Relaxed structures: Pmc21 AlGaN2(010) [wurtzite (10-10)] on C2/c Nb2O5(001)

4 cells of AlGaN2(010) on 2 of Nb2O5(001), with [001] along [010]; the film is strained by +1.6% and −4.3% in the plane and +0.8% along its normal. The learned potential PET-MAD placed the film on the substrate, for up to three pairs of terminations. DFT then relaxed up to 6 Å on each side of the interface, with the rest of the substrate held and the rest of the film rigid, and the same atoms of each slab alone.

The interface (32 Al, 32 Ga, 64 N, 28 Nb and 70 O atoms), relaxed in r2SCAN+rVV10:
226
Lattice="4.868 0 0 0 12.77 0 0 0 53.76" pbc="T T F"
O 4.671 0.32 6.618
O 2.237 6.705 6.618
O 2.279 1.423 7.565
O 4.713 7.808 7.565
O 0.837 4.542 7.772
O 3.271 10.927 7.772
Nb 3.737 0.073 8.013
Nb 1.303 6.458 8.013
Nb 1.222 2.748 8.361
Nb 3.656 9.133 8.361
O 4.513 1.913 8.919
O 2.079 8.298 8.919
O 2.74 5.799 9.323
O 0.306 12.184 9.323
O 2.129 3 9.862
O 4.563 9.386 9.862
O 2.753 0.402 10.271
O 0.319 6.787 10.271
Nb 3.684 2.138 10.949
O 4.367 3.965 10.854
Nb 3.683 5.736 10.883
Nb 1.25 8.523 10.949
O 1.933 10.35 10.854
Nb 1.25 12.121 10.883
O 0.351 1.166 11.579
O 2.785 7.551 11.579
O 2.153 5.054 12.087
O 4.587 11.439 12.087
O 2.71 2.166 12.447
O 0.276 8.551 12.447
O 4.516 6.043 12.957
O 2.082 12.428 12.957
Nb 1.175 1.456 13.613
O 0.486 3.24 13.609
Nb 1.175 5.024 13.605
Nb 3.609 7.841 13.613
O 2.92 9.625 13.609
Nb 3.609 11.409 13.605
O 4.516 0.438 14.261
O 2.082 6.823 14.261
O 2.71 4.315 14.772
O 0.276 10.7 14.772
O 2.158 1.446 15.124
O 4.592 7.831 15.124
O 0.352 5.323 15.634
O 2.786 11.708 15.634
Nb 3.693 0.736 16.29
O 4.382 2.52 16.286
Nb 3.693 4.304 16.282
Nb 1.259 7.121 16.29
O 1.948 8.905 16.286
Nb 1.259 10.689 16.282
O 2.786 6.103 16.939
O 0.352 12.488 16.939
O 2.158 3.595 17.449
O 4.592 9.98 17.449
O 2.71 0.726 17.801
O 0.276 7.111 17.801
O 4.516 4.603 18.311
O 2.082 10.988 18.311
Nb 1.175 0.016 18.967
O 0.486 1.8 18.964
Nb 1.175 3.584 18.96
Nb 3.609 6.401 18.967
O 2.92 8.185 18.964
Nb 3.609 9.969 18.96
O 2.082 5.382 19.616
O 4.516 11.768 19.616
O 0.313 9.271 20.098
O 2.667 2.863 20.188
O 2.171 0.012 20.459
O 4.593 6.396 20.478
O 0.312 3.874 21.015
O 2.794 10.268 20.957
Nb 1.265 5.718 21.617
Nb 1.251 9.337 21.627
O 4.395 1.085 21.692
Nb 3.672 2.844 21.688
O 1.95 7.474 21.682
Nb 3.672 12.075 21.684
O 2.788 4.702 22.291
O 0.256 10.959 22.372
O 4.611 8.367 22.649
O 2.181 2.097 22.969
O 2.579 12.117 23.075
O 0.308 5.678 23.184
O 2.209 9.623 23.61
O 4.5 3.124 23.723
Nb 3.773 8.769 24.156
Nb 3.591 5.138 24.271
Nb 1.176 2.363 24.451
O 0.738 0.379 24.659
O 3.248 6.996 24.715
Nb 1.414 11.41 24.743
O 2.107 3.965 24.792
O 0.149 9.829 25.048
O 3.17 11.484 25.338
O 4.374 4.771 25.816
N 1.361 2.023 26.895
N 1.261 11.547 27.016
N 1.415 8.367 27.239
Ga 3.199 11.533 27.193
Ga 3.169 2.014 27.358
N 1.516 5.194 27.402
Ga 3.324 5.157 27.376
Ga 3.206 8.33 27.464
Al 0.829 0.394 27.844
N 3.836 0.388 28.008
Al 0.909 3.607 27.975
Al 0.945 6.772 28.044
Al 0.847 9.96 27.952
N 3.862 9.99 28.093
N 3.933 3.494 28.167
N 3.964 6.776 28.161
N 1.412 0.393 29.701
Al 3.277 0.379 29.85
N 1.449 3.526 29.829
N 1.421 10.002 29.798
Al 3.301 3.551 29.929
N 1.461 6.791 29.897
Al 3.313 6.765 29.933
Al 3.28 9.983 29.893
N 3.802 1.94 30.746
Ga 0.865 1.956 30.748
Ga 0.893 5.161 30.745
N 3.823 5.153 30.748
N 3.808 8.393 30.743
Ga 0.863 11.582 30.734
N 3.796 11.581 30.728
Ga 0.875 8.393 30.758
N 1.36 1.985 32.641
Ga 3.292 1.981 32.606
N 1.36 5.178 32.641
Ga 3.292 5.173 32.606
N 1.36 8.37 32.641
Ga 3.292 8.366 32.606
N 1.36 11.562 32.641
Ga 3.292 11.558 32.606
Al 0.851 0.388 33.512
N 3.855 0.38 33.548
Al 0.851 3.58 33.512
N 3.855 3.573 33.548
Al 0.851 6.773 33.512
N 3.855 6.765 33.548
Al 0.851 9.965 33.512
N 3.855 9.958 33.548
N 1.422 0.381 35.3
Al 3.287 0.388 35.337
N 1.422 3.574 35.3
Al 3.287 3.58 35.337
N 1.422 6.766 35.3
Al 3.287 6.773 35.337
N 1.422 9.959 35.3
Al 3.287 9.965 35.337
Ga 0.859 1.982 36.244
N 3.794 1.985 36.208
Ga 0.859 5.174 36.244
N 3.794 5.178 36.208
Ga 0.859 8.367 36.244
N 3.794 8.37 36.208
Ga 0.859 11.559 36.244
N 3.794 11.563 36.208
N 1.36 1.985 38.121
Ga 3.292 1.981 38.087
N 1.36 5.178 38.121
Ga 3.292 5.173 38.087
N 1.36 8.37 38.121
Ga 3.292 8.366 38.087
N 1.36 11.562 38.121
Ga 3.292 11.558 38.087
Al 0.851 0.388 38.993
N 3.855 0.38 39.029
Al 0.851 3.58 38.993
N 3.855 3.573 39.029
Al 0.851 6.773 38.993
N 3.855 6.765 39.029
Al 0.851 9.965 38.993
N 3.855 9.958 39.029
N 1.422 0.381 40.781
Al 3.287 0.388 40.818
N 1.422 3.574 40.781
Al 3.287 3.58 40.818
N 1.422 6.766 40.781
Al 3.287 6.773 40.818
N 1.422 9.959 40.781
Al 3.287 9.965 40.818
Ga 0.859 1.982 41.724
N 3.794 1.985 41.689
Ga 0.859 5.174 41.724
N 3.794 5.178 41.689
Ga 0.859 8.367 41.724
N 3.794 8.37 41.689
Ga 0.859 11.559 41.724
N 3.794 11.563 41.689
N 1.367 1.981 43.596
Ga 3.305 1.983 43.574
N 1.367 5.173 43.596
Ga 3.305 5.176 43.574
N 1.367 8.366 43.596
Ga 3.305 8.368 43.574
N 1.367 11.558 43.596
Ga 3.305 11.561 43.574
Al 0.842 0.385 44.424
Al 0.842 3.578 44.424
Al 0.842 6.77 44.424
Al 0.842 9.963 44.424
N 3.851 0.387 44.508
N 3.851 3.579 44.508
N 3.851 6.772 44.508
N 3.851 9.964 44.508
N 1.435 0.384 46.248
N 1.435 3.576 46.248
N 1.435 6.769 46.248
N 1.435 9.961 46.248
Al 3.291 0.384 46.361
Al 3.291 3.577 46.361
Al 3.291 6.769 46.361
Al 3.291 9.962 46.361
Ga 0.703 1.98 46.935
Ga 0.703 5.172 46.935
Ga 0.703 8.365 46.935
Ga 0.703 11.557 46.935
N 3.774 1.98 47.142
N 3.774 5.173 47.142
N 3.774 8.365 47.142
N 3.774 11.558 47.142

The strained slab of Pmc21 AlGaN2(010) [wurtzite (10-10)] alone (32 Al, 32 Ga and 64 N atoms), relaxed in r2SCAN+rVV10:
128
Lattice="4.868 0 0 0 12.77 0 0 0 33.6" pbc="T T F"
N 1.333 1.984 6.823
N 1.333 5.176 6.823
N 1.333 8.369 6.823
N 1.334 11.561 6.823
Ga 3.13 1.984 7.016
Ga 3.13 5.176 7.016
Ga 3.13 8.368 7.016
Ga 3.13 11.561 7.016
Al 0.847 0.388 7.597
Al 0.847 3.58 7.597
Al 0.847 6.772 7.597
Al 0.847 9.965 7.597
N 3.858 0.387 7.716
N 3.858 3.58 7.716
N 3.858 6.772 7.716
N 3.858 9.965 7.716
N 1.401 0.388 9.459
Al 3.258 0.387 9.536
N 1.401 3.581 9.459
Al 3.258 3.58 9.536
N 1.401 6.773 9.459
Al 3.258 6.772 9.536
N 1.401 9.966 9.459
Al 3.258 9.965 9.536
Ga 0.847 1.984 10.387
N 3.779 1.983 10.371
Ga 0.847 5.177 10.387
N 3.779 5.176 10.371
Ga 0.847 8.37 10.387
N 3.779 8.368 10.371
Ga 0.847 11.562 10.387
N 3.779 11.561 10.371
Ga 3.269 1.984 12.242
Ga 3.269 5.176 12.242
Ga 3.269 8.369 12.242
Ga 3.269 11.561 12.242
N 1.337 1.988 12.277
N 1.337 5.18 12.277
N 1.337 8.373 12.277
N 1.337 11.565 12.277
Al 0.828 0.391 13.149
Al 0.828 3.583 13.149
Al 0.828 6.776 13.149
Al 0.828 9.968 13.149
N 3.832 0.383 13.185
N 3.832 3.576 13.185
N 3.832 6.768 13.185
N 3.832 9.961 13.185
N 1.399 0.384 14.937
N 1.399 3.576 14.937
N 1.399 6.769 14.937
N 1.399 9.961 14.937
Al 3.264 0.391 14.974
Al 3.264 3.583 14.974
Al 3.264 6.776 14.974
Al 3.264 9.968 14.974
N 3.772 1.988 15.845
N 3.772 5.181 15.845
N 3.772 8.373 15.845
N 3.772 11.566 15.845
Ga 0.836 1.985 15.88
Ga 0.836 5.177 15.88
Ga 0.836 8.37 15.88
Ga 0.836 11.562 15.88
Ga 3.269 1.984 17.723
Ga 3.269 5.176 17.723
Ga 3.269 8.369 17.723
Ga 3.269 11.561 17.723
N 1.337 1.988 17.758
N 1.337 5.18 17.758
N 1.337 8.373 17.758
N 1.337 11.565 17.758
Al 0.828 0.391 18.629
Al 0.828 3.583 18.629
Al 0.828 6.776 18.629
Al 0.828 9.968 18.629
N 3.832 0.383 18.665
N 3.832 3.576 18.665
N 3.832 6.768 18.665
N 3.832 9.961 18.665
N 1.399 0.384 20.418
N 1.399 3.576 20.418
N 1.399 6.769 20.418
N 1.399 9.961 20.418
Al 3.264 0.391 20.454
Al 3.264 3.583 20.454
Al 3.264 6.776 20.454
Al 3.264 9.968 20.454
N 3.772 1.988 21.326
N 3.772 5.181 21.326
N 3.772 8.373 21.326
N 3.772 11.566 21.326
Ga 0.836 1.985 21.361
Ga 0.836 5.177 21.361
Ga 0.836 8.37 21.361
Ga 0.836 11.562 21.361
N 1.344 1.984 23.233
Ga 3.282 1.986 23.211
N 1.344 5.176 23.233
Ga 3.282 5.178 23.211
N 1.344 8.369 23.233
Ga 3.282 8.371 23.211
N 1.344 11.561 23.233
Ga 3.282 11.563 23.211
Al 0.819 0.388 24.061
N 3.829 0.39 24.145
Al 0.819 3.58 24.061
N 3.829 3.582 24.145
Al 0.819 6.773 24.061
N 3.829 6.775 24.145
Al 0.819 9.966 24.061
N 3.829 9.967 24.145
N 1.413 0.387 25.884
N 1.413 3.579 25.884
N 1.413 6.772 25.884
N 1.413 9.964 25.884
Al 3.268 0.387 25.998
Al 3.268 3.579 25.998
Al 3.268 6.772 25.998
Al 3.268 9.964 25.998
Ga 0.68 1.983 26.572
Ga 0.68 5.175 26.572
Ga 0.68 8.368 26.572
Ga 0.68 11.56 26.572
N 3.752 1.983 26.779
N 3.752 5.176 26.779
N 3.752 8.368 26.779
N 3.752 11.56 26.779
